Relaxed structures from a DFT study of interstitial H near the interface of h-BN on monolayer MoS2

They can include metastable forms and reference structures, such as a clean host or a free molecule. Learned potentials proposed many of the starting structures, and made any amorphous part.

A periodic cell (B126HMo26N126S52, charge -1), relaxed in r2SCAN+rVV10:
331
Lattice="11.4384 0 0 0 19.8119 0 0 0 16.3476" pbc="T T T"
S 1.069 4.027 1.443
S 9.326 4.815 1.437
S 4.105 3.233 1.524
S 6.282 5.53 1.496
S 3.224 6.303 1.484
S 0.129 7.071 1.472
S 8.472 7.837 1.478
S 5.4 8.585 1.49
S 2.322 9.348 1.488
S 10.672 10.113 1.49
S 7.594 10.874 1.496
S 4.514 11.635 1.5
S 1.43 12.395 1.502
S 9.79 13.159 1.509
S 6.713 13.923 1.514
S 3.629 14.686 1.518
S 0.547 15.441 1.522
S 8.911 16.209 1.537
S 5.831 16.967 1.533
S 2.749 17.738 1.544
S 4.949 0.204 1.554
S 1.851 0.949 1.568
S 10.232 1.69 1.589
S 7.185 2.456 1.56
S 11.106 18.501 1.57
S 8.042 19.259 1.573
Mo 10.704 3.578 2.894
Mo 1.458 5.8 3.023
Mo 9.796 6.566 3.018
Mo 6.72 7.317 3.042
Mo 3.643 8.077 3.045
Mo 0.56 8.841 3.036
Mo 8.914 9.6 3.045
Mo 5.413 1.981 3.104
Mo 2.326 2.76 3.066
Mo 7.615 4.282 3.053
Mo 4.529 5.035 3.057
Mo 5.835 10.36 3.051
Mo 2.754 11.12 3.051
Mo 11.11 11.881 3.055
Mo 8.031 12.642 3.062
Mo 4.951 13.405 3.066
Mo 1.869 14.162 3.068
Mo 10.229 14.922 3.079
Mo 7.15 15.686 3.084
Mo 4.069 16.451 3.086
Mo 0.993 17.197 3.093
Mo 9.348 17.96 3.117
Mo 6.263 18.728 3.101
Mo 3.188 19.505 3.112
Mo 0.093 0.434 3.177
Mo 8.493 1.188 3.176
S 4.079 3.271 4.627
S 0.963 4.017 4.568
S 9.404 4.758 4.562
S 6.291 5.546 4.605
S 3.199 6.303 4.603
S 0.122 7.058 4.575
S 8.484 7.815 4.595
S 5.4 8.578 4.602
S 2.314 9.338 4.6
S 10.675 10.096 4.601
S 7.595 10.857 4.609
S 4.511 11.619 4.612
S 1.43 12.377 4.614
S 9.791 13.136 4.621
S 6.71 13.9 4.626
S 3.627 14.664 4.628
S 0.552 15.411 4.637
S 5.823 16.944 4.646
S 4.955 0.204 4.659
S 1.89 0.991 4.666
S 7.164 2.524 4.661
S 8.907 16.171 4.651
S 2.753 17.715 4.652
S 11.125 18.413 4.678
S 7.992 19.193 4.68
S 10.131 1.287 5.064
H 10.454 2.578 5.255
B 5.678 4.25 7.947
B 3.226 4.721 7.942
N 4.588 5.193 7.916
N 2.136 5.665 7.943
B 7.312 6.136 7.938
B 4.861 6.609 7.911
N 8.674 6.608 7.946
B 2.41 7.08 7.921
N 6.223 7.081 7.917
N 3.772 7.553 7.918
B 11.397 7.551 7.926
N 1.321 8.024 7.922
B 8.946 8.024 7.923
B 6.495 8.496 7.937
N 10.308 8.496 7.915
N 7.856 8.969 7.934
B 1.594 9.44 7.939
B 10.58 9.911 7.919
N 0.504 10.383 7.937
N 9.49 10.856 7.934
B 9.762 12.271 7.944
N 11.125 12.742 7.946
N 10.307 15.101 7.945
B 4.861 0.006 7.984
B 2.409 0.479 8.018
N 6.223 0.477 8.01
N 3.77 0.949 7.989
B 6.496 1.892 8.013
B 4.043 2.364 7.976
B 1.592 2.836 8.04
N 5.406 2.835 7.972
N 2.953 3.307 7.984
B 8.129 3.778 8.033
N 7.041 4.721 7.969
B 0.775 5.194 7.986
B 9.763 5.665 7.986
N 11.124 6.137 7.969
B 4.045 8.968 7.954
N 5.406 9.441 7.973
N 2.955 9.912 7.976
B 8.128 10.384 7.952
B 5.678 10.855 8.009
B 3.228 11.326 8.012
N 7.039 11.327 8.001
B 0.777 11.798 7.959
N 4.589 11.798 8.046
N 2.138 12.269 8.007
B 7.311 12.742 8.002
B 4.86 13.213 8.046
N 8.672 13.214 7.968
B 2.41 13.684 8.011
N 6.222 13.685 8.037
N 3.771 14.156 8.043
B 11.397 14.157 7.952
N 1.321 14.628 7.98
B 8.945 14.629 7.961
B 6.494 15.1 8.01
B 4.043 15.571 8.015
N 7.855 15.572 7.983
B 1.593 16.044 7.981
N 5.404 16.043 8.012
N 2.954 16.515 7.995
B 10.58 16.517 7.969
N 0.503 16.988 7.981
B 8.129 16.988 7.989
B 5.677 17.459 7.992
N 9.491 17.461 7.996
B 3.226 17.931 7.987
N 7.039 17.931 8.002
B 0.775 18.404 8.02
N 4.588 18.402 7.982
N 2.136 18.875 8.007
B 7.313 19.347 8.031
N 8.673 0.006 8.093
B 11.397 0.95 8.111
N 1.319 1.422 8.073
B 8.946 1.42 8.113
N 7.858 2.364 8.069
B 10.58 3.309 8.103
N 0.502 3.78 8.059
N 9.491 4.251 8.057
B 9.763 18.876 8.057
N 11.125 19.347 8.082
N 10.308 1.895 8.156
N 3.231 4.728 11.245
B 7.044 4.728 11.248
N 0.78 5.2 11.243
B 4.593 5.199 11.24
B 2.142 5.671 11.237
N 9.767 5.672 11.24
N 7.316 6.143 11.233
B 11.129 6.143 11.235
N 4.865 6.615 11.228
B 8.678 6.614 11.231
N 2.414 7.087 11.225
B 6.227 7.086 11.227
B 3.776 7.558 11.224
N 11.401 7.558 11.224
B 1.325 8.03 11.223
N 8.95 8.03 11.222
N 6.499 8.501 11.221
B 10.312 8.501 11.222
N 4.048 8.973 11.221
B 7.861 8.973 11.222
N 1.597 9.445 11.221
B 5.41 9.445 11.223
B 2.959 9.917 11.223
N 10.584 9.917 11.223
B 0.508 10.388 11.225
N 8.134 10.388 11.224
N 5.682 10.86 11.227
B 9.495 10.86 11.227
N 3.231 11.332 11.23
B 7.044 11.332 11.23
N 0.78 11.804 11.233
B 4.593 11.804 11.233
B 2.142 12.275 11.237
N 9.767 12.275 11.237
N 7.317 12.747 11.24
B 11.129 12.747 11.241
N 4.865 13.219 11.243
B 8.678 13.219 11.245
N 2.414 13.691 11.249
B 6.227 13.691 11.248
N 4.865 0.011 11.285
B 8.678 0.011 11.296
N 2.414 0.482 11.286
B 6.227 0.483 11.287
B 3.776 0.954 11.281
N 11.402 0.954 11.293
B 1.325 1.426 11.284
N 8.95 1.426 11.292
N 6.499 1.898 11.279
B 10.312 1.898 11.287
N 4.048 2.369 11.269
B 7.861 2.369 11.279
N 1.597 2.841 11.269
B 5.41 2.841 11.266
B 2.959 3.313 11.261
N 10.584 3.313 11.27
B 0.508 3.785 11.262
N 8.133 3.785 11.262
N 5.682 4.256 11.251
B 9.495 4.256 11.258
B 3.776 14.162 11.252
N 11.401 14.162 11.255
B 1.325 14.634 11.259
N 8.95 14.634 11.259
N 6.499 15.106 11.261
B 10.312 15.106 11.265
N 4.048 15.578 11.265
B 7.861 15.578 11.268
N 1.597 16.049 11.272
B 5.41 16.049 11.269
B 2.959 16.521 11.274
N 10.584 16.521 11.281
B 0.508 16.993 11.283
N 8.133 16.992 11.283
N 5.682 17.464 11.281
B 9.495 17.465 11.289
N 3.231 17.936 11.283
B 7.044 17.936 11.287
N 0.78 18.407 11.293
B 4.593 18.408 11.284
B 2.142 18.879 11.289
N 9.767 18.879 11.299
N 7.316 19.351 11.294
B 11.129 19.351 11.297
N 9.498 4.26 14.445
B 5.685 10.866 14.442
B 3.235 11.337 14.445
N 4.596 11.809 14.416
B 4.867 13.224 14.44
N 8.682 0.017 14.532
B 11.404 0.961 14.503
N 1.327 1.432 14.507
B 8.955 1.432 14.499
B 6.504 1.903 14.546
N 10.315 1.903 14.464
N 7.865 2.374 14.497
B 1.599 2.847 14.497
N 2.961 3.318 14.529
B 10.587 3.317 14.451
N 0.51 3.789 14.453
B 8.137 3.789 14.486
B 5.686 4.261 14.547
B 3.233 4.733 14.538
N 7.048 4.732 14.516
B 0.782 5.204 14.485
N 2.144 5.676 14.515
B 9.77 5.675 14.477
B 7.32 6.147 14.519
N 11.131 6.147 14.482
B 4.868 6.62 14.541
N 8.681 6.619 14.498
B 2.417 7.091 14.522
N 6.23 7.092 14.53
N 3.779 7.565 14.523
B 11.404 7.562 14.511
N 1.328 8.035 14.512
B 8.953 8.034 14.513
B 6.502 8.508 14.502
N 10.315 8.507 14.519
B 4.051 8.979 14.486
N 7.863 8.98 14.501
B 1.601 9.45 14.499
N 5.413 9.452 14.467
N 2.962 9.923 14.465
B 10.587 9.922 14.522
N 0.511 10.394 14.508
B 8.135 10.394 14.494
N 9.497 10.866 14.515
N 7.046 11.338 14.454
B 0.784 11.808 14.505
N 2.145 12.28 14.464
B 9.77 12.28 14.528
B 7.318 12.753 14.476
N 11.132 12.752 14.535
N 8.679 13.224 14.519
B 2.417 13.695 14.486
N 6.229 13.696 14.458
N 3.778 14.167 14.461
N 1.328 14.638 14.538
B 6.501 15.11 14.513
B 4.051 15.581 14.515
N 5.412 16.053 14.527
N 11.133 19.358 14.537
B 4.869 0.017 14.584
B 2.416 0.49 14.555
N 6.231 0.488 14.569
N 3.779 0.96 14.57
B 4.051 2.376 14.558
N 5.414 2.846 14.554
N 4.596 5.205 14.555
B 11.405 14.167 14.557
B 8.952 14.639 14.557
N 10.315 15.11 14.584
N 7.862 15.582 14.554
B 1.6 16.054 14.563
N 2.962 16.525 14.553
B 10.587 16.526 14.591
N 0.511 16.998 14.587
B 8.136 16.998 14.578
B 5.685 17.469 14.57
N 9.498 17.47 14.585
B 3.234 17.941 14.576
N 7.047 17.941 14.578
B 0.783 18.415 14.569
N 4.596 18.413 14.584
N 2.145 18.886 14.57
B 9.771 18.886 14.555
B 7.321 19.357 14.566

A periodic cell (B126HMo26N126S52, charge -1), relaxed in r2SCAN+rVV10:
331
Lattice="11.4384 0 0 0 19.8119 0 0 0 16.3476" pbc="T T T"
S 4.486 0.422 1.46
S 1.342 1.199 1.536
S 9.735 1.94 1.542
S 6.641 2.709 1.516
S 3.542 3.458 1.54
S 0.482 4.215 1.547
S 8.833 4.988 1.528
S 5.747 5.741 1.531
S 2.674 6.504 1.528
S 11.028 7.27 1.523
S 7.948 8.027 1.525
S 4.87 8.789 1.523
S 1.792 9.551 1.521
S 10.151 10.314 1.519
S 7.072 11.077 1.518
S 3.993 11.838 1.514
S 0.916 12.599 1.511
S 9.279 13.367 1.514
S 6.201 14.129 1.509
S 3.12 14.878 1.498
S 0.041 15.654 1.507
S 8.416 16.428 1.515
S 5.334 17.174 1.495
S 2.24 17.899 1.456
S 10.613 18.724 1.534
S 7.544 19.47 1.508
Mo 2.711 19.691 2.933
Mo 3.562 16.663 3.038
Mo 5.772 18.959 3.043
Mo 11.054 0.696 3.132
Mo 7.953 1.437 3.071
Mo 4.881 2.178 3.063
Mo 1.775 2.942 3.135
Mo 10.146 3.729 3.093
Mo 7.075 4.48 3.083
Mo 3.989 5.238 3.089
Mo 0.909 6.013 3.082
Mo 9.269 6.766 3.083
Mo 6.189 7.523 3.081
Mo 3.111 8.286 3.079
Mo 0.031 9.05 3.076
Mo 8.39 9.809 3.076
Mo 5.311 10.572 3.074
Mo 2.234 11.334 3.07
Mo 10.595 12.096 3.07
Mo 7.517 12.859 3.069
Mo 4.437 13.621 3.063
Mo 1.361 14.381 3.06
Mo 9.726 15.145 3.067
Mo 6.647 15.909 3.058
Mo 0.502 17.43 3.056
Mo 8.849 18.204 3.076
S 4.397 0.394 4.583
S 9.687 1.954 4.647
S 6.626 2.693 4.629
S 3.577 3.453 4.645
S 8.825 4.995 4.646
S 5.752 5.746 4.638
S 2.671 6.514 4.641
S 11.027 7.281 4.639
S 7.948 8.035 4.635
S 4.87 8.797 4.633
S 1.792 9.56 4.63
S 10.152 10.321 4.629
S 7.071 11.084 4.628
S 3.991 11.849 4.624
S 0.918 12.61 4.622
S 9.28 13.37 4.625
S 6.197 14.138 4.618
S 3.118 14.903 4.612
S 0.054 15.66 4.615
S 8.403 16.419 4.62
S 5.318 17.183 4.596
S 2.26 17.983 4.581
S 10.612 18.685 4.636
S 7.511 19.467 4.623
S 0.46 4.253 4.653
S 1.227 1.305 4.869
H 0.412 2.093 5.712
N 7.2 4.657 7.947
B 7.473 6.072 7.947
B 1.754 9.375 7.95
N 2.299 12.205 7.944
B 2.572 13.62 7.932
B 0.119 14.092 7.943
N 1.481 14.564 7.916
B 4.205 15.507 7.938
B 1.754 15.98 7.923
N 3.116 16.451 7.928
B 10.741 16.451 7.946
N 0.665 16.924 7.944
B 5.838 17.395 7.941
N 7.201 17.866 7.941
N 6.383 0.413 7.965
N 3.932 0.885 8.04
B 9.107 1.355 8.01
B 6.655 1.827 7.973
B 4.204 2.299 8.037
N 8.018 2.299 7.981
N 5.565 2.771 7.995
B 8.29 3.713 7.973
B 5.838 4.185 7.97
N 9.653 4.185 8.004
B 3.387 4.656 8.024
B 0.937 5.128 8.033
N 4.748 5.129 7.981
N 2.298 5.6 8.016
B 9.925 5.6 7.98
N 11.286 6.072 7.993
B 5.022 6.544 7.96
N 8.835 6.545 7.955
B 2.571 7.015 7.971
N 6.384 7.017 7.954
B 0.119 7.487 7.967
N 3.933 7.487 7.962
N 1.481 7.959 7.957
B 9.107 7.96 7.974
B 6.657 8.432 7.985
N 10.469 8.432 7.973
B 4.206 8.903 7.969
N 8.018 8.904 8.004
N 5.568 9.375 8.001
N 3.116 9.846 7.959
B 10.74 9.848 7.981
N 0.664 10.319 7.959
B 8.29 10.319 8.032
B 5.84 10.79 8.025
N 9.651 10.791 8.023
B 3.389 11.262 7.966
B 0.936 11.734 7.952
N 4.751 11.733 8.007
B 9.923 12.206 8.01
B 7.473 12.677 8.044
N 11.285 12.677 7.969
B 5.023 13.148 7.995
N 8.834 13.149 8.034
N 6.384 13.62 8.026
N 3.934 14.091 7.951
B 9.106 14.563 7.99
B 6.656 15.035 7.985
N 10.468 15.035 7.956
N 8.017 15.506 7.982
N 5.567 15.978 7.952
B 8.29 16.922 7.952
N 9.652 17.394 7.956
B 3.388 17.867 7.96
B 0.938 18.338 7.995
N 4.749 18.338 7.957
N 2.299 18.81 8.015
B 9.925 18.81 7.984
B 7.473 19.282 7.951
N 11.287 19.281 8.035
B 5.021 19.754 7.98
N 8.836 19.753 7.981
B 2.572 0.412 8.061
B 0.12 0.883 8.092
N 1.482 1.355 8.126
N 10.469 1.827 8.081
B 1.754 2.771 8.111
N 3.115 3.242 8.078
B 10.741 3.242 8.064
N 0.664 3.714 8.095
N 7.201 11.262 8.058
B 3.121 9.847 11.25
B 0.67 10.318 11.248
N 8.296 10.318 11.248
N 5.844 10.79 11.246
B 9.657 10.79 11.247
N 3.393 11.261 11.244
B 7.206 11.262 11.245
N 0.942 11.733 11.243
B 4.755 11.733 11.242
B 2.304 12.205 11.241
N 9.93 12.205 11.242
N 7.479 12.677 11.241
B 11.291 12.677 11.241
N 5.027 13.148 11.238
B 8.84 13.149 11.241
N 2.576 13.62 11.238
B 6.389 13.62 11.239
N 0.125 14.092 11.239
B 3.938 14.092 11.237
B 1.487 14.564 11.239
N 9.113 14.564 11.24
N 6.661 15.035 11.238
B 10.474 15.036 11.241
N 4.21 15.507 11.237
B 8.023 15.507 11.24
N 1.759 15.979 11.241
B 5.572 15.979 11.238
B 3.121 16.451 11.241
N 10.747 16.451 11.244
B 0.67 16.922 11.246
N 8.296 16.922 11.244
N 5.845 17.394 11.242
B 9.657 17.394 11.249
N 3.393 17.865 11.246
B 7.206 17.866 11.246
B 4.755 18.337 11.247
N 2.576 0.412 11.263
B 6.389 0.412 11.257
N 0.125 0.884 11.272
B 3.938 0.884 11.261
B 1.487 1.355 11.271
N 9.112 1.355 11.27
N 6.661 1.827 11.263
B 10.474 1.827 11.275
N 4.211 2.299 11.265
B 8.023 2.299 11.268
N 1.759 2.771 11.274
B 5.572 2.77 11.264
B 3.121 3.242 11.27
N 10.746 3.243 11.278
B 0.67 3.714 11.277
N 8.295 3.714 11.271
N 5.845 4.186 11.265
B 9.657 4.186 11.274
N 3.394 4.658 11.268
B 7.206 4.657 11.267
N 0.942 5.13 11.273
B 4.755 5.129 11.265
B 2.304 5.601 11.269
N 9.93 5.601 11.27
N 7.479 6.073 11.264
B 11.291 6.073 11.269
N 5.028 6.545 11.261
B 8.84 6.544 11.264
N 2.576 7.016 11.263
B 6.389 7.016 11.26
N 0.126 7.488 11.262
B 3.938 7.488 11.259
B 1.487 7.96 11.259
N 9.113 7.959 11.259
N 6.662 8.431 11.255
B 10.475 8.431 11.257
N 4.21 8.903 11.253
B 8.023 8.903 11.254
N 1.759 9.375 11.252
B 5.572 9.375 11.251
N 10.747 9.846 11.251
N 0.942 18.337 11.255
B 2.304 18.809 11.255
N 9.929 18.809 11.258
N 7.478 19.28 11.254
B 11.291 19.28 11.262
N 5.028 19.752 11.253
B 8.84 19.752 11.261
N 1.492 1.353 14.441
N 7.21 11.259 14.432
B 7.482 12.674 14.438
N 8.843 13.146 14.447
N 6.393 13.617 14.448
B 2.58 0.411 14.463
N 6.393 0.41 14.535
B 0.131 0.882 14.478
N 3.942 0.882 14.467
B 9.118 1.353 14.535
B 6.665 1.825 14.545
N 10.48 1.824 14.495
B 4.213 2.297 14.486
B 1.763 2.768 14.459
N 5.575 2.768 14.527
N 3.124 3.24 14.466
B 10.752 3.239 14.508
N 0.674 3.711 14.477
B 3.396 4.654 14.512
B 0.946 5.125 14.517
N 4.758 5.126 14.545
N 2.307 5.597 14.521
N 11.296 6.069 14.546
B 9.116 7.958 14.543
B 6.666 8.43 14.526
N 10.478 8.43 14.54
B 4.215 8.9 14.537
N 8.028 8.902 14.505
N 5.577 9.373 14.502
N 3.126 9.844 14.54
B 10.75 9.845 14.52
N 0.673 10.316 14.537
B 8.299 10.316 14.466
B 5.849 10.787 14.468
N 9.661 10.788 14.471
B 3.399 11.259 14.522
B 0.946 11.731 14.534
N 4.76 11.73 14.477
N 2.308 12.202 14.537
B 9.932 12.203 14.475
N 11.294 12.674 14.511
B 5.032 13.145 14.48
B 2.581 13.618 14.541
B 0.128 14.09 14.533
N 3.943 14.088 14.517
B 9.116 14.56 14.489
B 6.665 15.032 14.487
N 10.477 15.032 14.522
B 4.215 15.504 14.527
N 8.027 15.503 14.496
N 5.576 15.975 14.514
N 3.126 16.448 14.54
B 10.751 16.448 14.539
N 0.674 16.92 14.54
B 8.3 16.919 14.533
B 5.848 17.392 14.534
N 9.662 17.391 14.539
B 3.397 17.864 14.52
N 7.21 17.863 14.543
B 0.947 18.336 14.511
N 4.759 18.336 14.521
N 2.309 18.808 14.487
B 9.935 18.807 14.533
B 7.483 19.279 14.549
N 11.297 19.279 14.498
N 8.846 19.75 14.54
B 5.031 19.751 14.513
N 8.028 2.296 14.556
B 8.3 3.711 14.569
B 5.847 4.183 14.557
N 9.662 4.182 14.55
N 7.21 4.655 14.584
B 9.934 5.597 14.561
B 7.483 6.07 14.58
B 5.031 6.541 14.56
N 8.845 6.542 14.573
B 2.58 7.012 14.552
N 6.393 7.015 14.565
B 0.129 7.485 14.555
N 3.942 7.485 14.554
N 1.491 7.957 14.559
B 1.763 9.372 14.554
N 1.491 14.561 14.555
B 1.764 15.977 14.551

A periodic cell (B126HMo26N126S52, charge -1), relaxed in r2SCAN+rVV10:
331
Lattice="11.4384 0 0 0 19.8119 0 0 0 16.3476" pbc="T T T"
S 4.626 0.012 1.535
S 6.825 2.295 1.54
S 3.738 3.047 1.547
S 0.668 3.783 1.542
S 9.047 4.562 1.543
S 5.969 5.331 1.522
S 2.92 6.113 1.46
S 11.211 6.891 1.456
S 8.155 7.622 1.504
S 5.088 8.39 1.496
S 1.998 9.155 1.489
S 10.346 9.92 1.493
S 7.271 10.673 1.503
S 4.192 11.436 1.502
S 1.107 12.2 1.503
S 9.467 12.961 1.509
S 6.388 13.723 1.511
S 3.304 14.485 1.513
S 0.225 15.247 1.517
S 8.587 16.01 1.52
S 5.505 16.774 1.523
S 2.424 17.531 1.523
S 10.785 18.293 1.529
S 7.706 19.056 1.529
S 1.546 0.778 1.553
S 9.914 1.538 1.554
Mo 1.129 5.63 2.936
Mo 3.324 7.882 3.038
Mo 0.231 8.646 3.035
Mo 11.223 0.243 3.099
Mo 8.141 1.013 3.089
Mo 5.066 1.783 3.096
Mo 1.965 2.543 3.142
Mo 10.376 3.293 3.141
Mo 7.28 4.071 3.091
Mo 4.192 4.848 3.066
Mo 9.489 6.367 3.059
Mo 6.399 7.123 3.063
Mo 8.593 9.404 3.055
Mo 5.513 10.164 3.058
Mo 2.431 10.928 3.051
Mo 10.787 11.687 3.058
Mo 7.708 12.449 3.063
Mo 4.627 13.21 3.064
Mo 1.545 13.972 3.066
Mo 9.906 14.733 3.071
Mo 6.826 15.496 3.073
Mo 3.743 16.256 3.075
Mo 0.665 17.016 3.08
Mo 9.025 17.78 3.083
Mo 5.945 18.544 3.084
Mo 2.868 19.295 3.086
S 4.627 -0.001 4.644
S 6.829 2.294 4.647
S 3.764 3.075 4.649
S 9.032 4.606 4.646
S 5.948 5.355 4.626
S 2.832 6.098 4.585
S 11.275 6.838 4.581
S 8.164 7.63 4.613
S 5.068 8.385 4.613
S 1.992 9.142 4.592
S 10.357 9.9 4.608
S 7.272 10.665 4.614
S 4.186 11.427 4.613
S 1.109 12.187 4.614
S 9.469 12.948 4.62
S 6.386 13.713 4.622
S 3.304 14.473 4.624
S 0.226 15.233 4.628
S 8.586 15.998 4.631
S 5.504 16.762 4.632
S 2.425 17.515 4.638
S 10.783 18.273 4.645
S 7.703 19.045 4.643
S 1.549 0.732 4.658
S 9.893 1.5 4.658
S 0.63 3.637 4.875
H 0.355 2.538 5.72
B 7.415 6.196 7.945
B 4.962 6.668 7.932
N 6.325 7.14 7.918
N 3.873 7.612 7.936
B 9.049 8.083 7.943
B 6.597 8.556 7.926
N 10.41 8.555 7.945
B 4.146 9.027 7.934
N 7.959 9.028 7.935
B 1.695 9.498 7.931
N 5.508 9.5 7.944
N 3.057 9.971 7.94
B 10.682 9.97 7.93
N 0.606 10.442 7.924
N 9.592 10.915 7.949
B 0.878 11.857 7.935
N 11.226 12.802 7.943
B 0.06 14.216 7.945
B 10.681 16.575 7.949
N 0.605 17.047 7.94
B 4.962 0.065 7.974
N 8.776 0.065 7.994
B 2.511 0.538 8.02
N 6.324 0.537 7.969
N 3.873 1.009 8.001
B 9.049 1.481 8.03
B 6.597 1.952 7.977
B 4.145 2.425 8.007
N 7.96 2.423 8.009
N 5.507 2.895 7.979
B 8.232 3.839 8.011
B 5.78 4.31 7.964
B 3.328 4.783 8.016
N 7.142 4.781 7.966
N 4.689 5.253 7.964
N 2.238 5.725 8.031
B 9.866 5.725 8.023
N 11.227 6.196 8.037
N 8.777 6.667 7.968
B 2.511 7.139 7.968
B 0.06 7.61 7.973
N 1.422 8.083 7.956
B 8.231 10.443 7.958
B 5.78 10.915 7.985
B 3.33 11.386 7.967
N 7.142 11.387 8.002
N 4.691 11.858 8.011
N 2.241 12.329 7.962
B 9.864 12.33 7.961
B 7.413 12.801 8.025
B 4.963 13.272 8.035
N 8.775 13.273 8.005
B 2.513 13.744 7.977
N 3.874 14.215 8.023
N 1.423 14.688 7.952
B 9.047 14.688 7.993
B 6.596 15.159 8.04
N 10.409 15.16 7.956
B 4.146 15.63 8.012
N 7.957 15.631 8.019
B 1.695 16.103 7.952
N 5.507 16.102 8.032
N 3.057 16.574 7.978
B 8.23 17.046 7.987
B 5.779 17.517 7.996
N 9.592 17.519 7.964
B 3.329 17.99 7.975
N 7.141 17.989 7.987
B 0.878 18.463 7.971
N 4.69 18.461 7.98
N 2.24 18.934 7.982
B 9.865 18.934 7.982
B 7.414 19.405 7.975
N 11.227 19.407 8.003
B 0.061 1.009 8.065
N 1.423 1.481 8.086
N 10.41 1.952 8.094
B 1.696 2.897 8.104
N 3.056 3.368 8.058
B 10.682 3.368 8.109
N 0.605 3.839 8.133
N 9.593 4.31 8.066
B 0.878 5.255 8.069
N 6.324 13.744 8.059
N 7.415 6.202 11.25
N 4.964 6.673 11.245
B 8.777 6.673 11.248
N 2.513 7.145 11.245
B 6.326 7.145 11.243
N 0.062 7.617 11.242
B 3.875 7.617 11.241
B 1.424 8.088 11.239
N 9.049 8.088 11.239
N 6.598 8.56 11.235
B 10.411 8.56 11.237
N 4.147 9.032 11.234
B 7.96 9.031 11.235
N 1.696 9.504 11.233
B 5.509 9.503 11.233
B 3.058 9.975 11.232
N 10.684 9.975 11.232
B 0.607 10.447 11.232
N 8.232 10.447 11.232
N 5.781 10.918 11.232
B 9.594 10.918 11.233
N 3.33 11.39 11.232
B 7.143 11.39 11.233
N 0.879 11.862 11.233
B 4.692 11.862 11.234
B 2.241 12.334 11.235
N 9.867 12.334 11.235
N 7.415 12.805 11.237
B 11.228 12.805 11.237
N 4.964 13.277 11.238
B 8.777 13.277 11.239
N 2.513 13.749 11.241
B 6.326 13.749 11.241
N 0.062 14.221 11.244
B 3.875 14.221 11.243
B 1.424 14.692 11.247
N 9.05 14.693 11.246
N 6.598 15.164 11.248
B 10.411 15.164 11.249
N 4.964 0.069 11.273
B 8.777 0.07 11.276
N 2.513 0.541 11.28
B 6.326 0.541 11.273
N 0.062 1.012 11.284
B 3.875 1.013 11.277
B 1.424 1.485 11.283
N 9.049 1.484 11.28
N 6.598 1.956 11.274
B 10.411 1.956 11.282
N 4.147 2.428 11.275
B 7.96 2.428 11.275
N 1.696 2.899 11.279
B 5.509 2.9 11.271
B 3.058 3.371 11.273
N 10.683 3.371 11.278
B 0.607 3.843 11.275
N 8.232 3.843 11.269
N 5.781 4.315 11.262
B 9.594 4.315 11.269
N 3.33 4.787 11.262
B 7.143 4.786 11.26
N 0.879 5.258 11.263
B 4.692 5.258 11.257
B 2.241 5.73 11.257
N 9.866 5.73 11.257
B 11.228 6.202 11.255
N 4.147 15.636 11.251
B 7.96 15.636 11.251
N 1.696 16.108 11.256
B 5.509 16.108 11.253
B 3.058 16.579 11.258
N 10.684 16.579 11.259
B 0.607 17.051 11.263
N 8.232 17.051 11.259
N 5.781 17.523 11.261
B 9.594 17.523 11.264
N 3.33 17.994 11.267
B 7.143 17.995 11.264
N 0.879 18.466 11.273
B 4.692 18.466 11.268
B 2.241 18.938 11.274
N 9.866 18.938 11.274
N 7.415 19.41 11.272
B 11.228 19.41 11.278
N 0.608 3.848 14.442
B 7.416 12.811 14.448
B 4.966 13.282 14.442
N 6.327 13.754 14.422
B 2.514 0.548 14.546
B 0.064 1.019 14.52
N 1.425 1.491 14.503
B 9.052 1.49 14.536
N 10.413 1.961 14.494
B 4.147 2.434 14.543
N 7.963 2.433 14.542
B 1.697 2.906 14.48
N 3.058 3.377 14.498
B 10.686 3.376 14.47
B 8.235 3.848 14.526
N 9.596 4.319 14.477
B 3.33 4.792 14.506
N 7.145 4.791 14.547
B 0.88 5.262 14.456
N 4.692 5.263 14.541
N 2.241 5.734 14.473
B 9.868 5.734 14.486
B 7.418 6.206 14.549
N 11.229 6.205 14.459
N 8.779 6.677 14.52
B 2.514 7.149 14.509
B 0.063 7.62 14.499
N 3.876 7.622 14.534
N 1.424 8.092 14.508
B 9.051 8.092 14.527
B 6.6 8.565 14.542
N 10.412 8.564 14.516
B 4.149 9.037 14.527
N 7.962 9.037 14.53
B 1.698 9.507 14.527
N 5.511 9.51 14.518
N 3.06 9.98 14.516
B 10.684 9.98 14.528
N 0.608 10.452 14.533
B 8.233 10.453 14.503
B 5.783 10.924 14.477
N 9.595 10.924 14.51
B 3.333 11.395 14.494
N 7.144 11.396 14.462
B 0.881 11.867 14.53
N 4.694 11.867 14.454
N 2.243 12.338 14.506
B 9.867 12.339 14.507
N 11.229 12.81 14.528
N 8.777 13.283 14.47
B 2.515 13.753 14.505
B 0.063 14.225 14.541
N 3.877 14.225 14.463
N 1.426 14.696 14.54
B 9.049 14.697 14.498
B 6.599 15.168 14.456
N 10.411 15.168 14.541
B 4.149 15.64 14.491
N 7.96 15.64 14.482
N 5.51 16.111 14.475
N 3.06 16.583 14.537
B 8.232 17.055 14.531
B 5.782 17.526 14.526
N 7.143 17.998 14.54
B 4.965 0.075 14.569
N 8.779 0.074 14.559
N 6.327 0.546 14.575
N 3.876 1.019 14.554
B 6.6 1.962 14.568
N 5.51 2.905 14.559
B 5.783 4.32 14.556
B 4.965 6.678 14.552
N 6.327 7.15 14.562
B 1.698 16.112 14.558
B 10.684 16.584 14.568
N 0.608 17.055 14.584
N 9.594 17.527 14.564
B 3.331 17.999 14.558
B 0.88 18.472 14.576
N 4.693 18.47 14.553
N 2.242 18.943 14.568
B 9.868 18.943 14.566
B 7.417 19.414 14.566
N 11.23 19.416 14.559
